Relaxed surfaces of NaCd3O4 (Cmmm)

Miller indices refer to the conventional cell with roughly a = 6.6 Å, b = 9.4 Å, c = 3.3 Å. A slab's termination, or an adsorbate's site, needn't be the most stable one. Unless it was free, the lattice is the bulk crystal's, which may come from another functional.

A (010) slab (9 Cd, 3 Na and 12 O atoms, net moment 2.8 μB), relaxed in r2SCAN with the first 8 atoms held:
24
Lattice="3.2876 0 0 0 6.5783 0 0 0 26.5895" pbc="T T F"
O 0 0 12.124
Cd 1.644 1.645 12.12
O 0 3.289 12.116
Cd 1.644 4.934 12.12
Cd 0 0 14.473
O 1.644 1.548 14.473
Na 0 3.289 14.473
O 1.644 5.031 14.473
O 0 0 7.336
Cd 1.644 1.619 7.428
O 0 3.289 7.355
Cd 1.644 4.959 7.428
Na 0 0 9.762
O 1.644 1.747 9.772
Cd 0 3.289 9.752
O 1.644 4.831 9.772
O 0 0 16.845
Cd 1.644 1.651 16.813
O 0 3.289 16.801
Cd 1.644 4.927 16.813
O 1.644 1.807 19.131
O 1.644 4.771 19.131
Na 0 0 19.232
Cd 0 3.289 19.169

A (201) slab (15 Cd, 5 Na and 20 O atoms, net moment 4.9 μB), relaxed in r2SCAN:
40
Lattice="6.6163 0 0 -0.0789 6.6159 0 0 0 24.2578" pbc="T T F"
O 6.446 6.524 7.336
Na 1.633 1.652 7.368
O 3.349 3.389 7.443
Cd 4.91 4.969 7.421
Cd 4.982 1.625 7.487
O 6.503 3.382 7.485
Cd 1.566 5.001 7.487
O 3.304 6.542 7.485
O 1.707 1.728 9.793
O 4.934 1.664 9.796
Cd 3.273 3.312 9.763
Cd 6.572 3.316 9.801
O 4.827 4.885 9.788
O 1.605 4.953 9.796
Cd 3.238 6.611 9.801
Na 6.533 6.612 9.79
O 3.285 0.024 12.129
Cd 1.635 1.655 12.129
Cd 4.943 1.655 12.129
O 3.205 3.243 12.062
O -0.015 3.285 12.129
Cd 1.596 4.963 12.129
Na 4.904 4.963 12.129
O 0.065 0.066 12.196
O 1.563 1.582 14.465
O 4.953 1.645 14.462
Na 3.274 3.314 14.468
Cd 6.57 3.314 14.456
O 1.586 4.972 14.462
O 4.981 5.04 14.47
Cd 3.236 6.609 14.456
Cd 6.535 6.613 14.495
Cd 4.905 1.684 16.771
O 6.504 3.383 16.773
Cd 1.625 4.924 16.771
Cd 4.898 4.956 16.837
O 3.305 6.544 16.773
O 6.459 6.536 16.814
Na 1.637 1.657 16.89
O 3.361 3.402 16.922
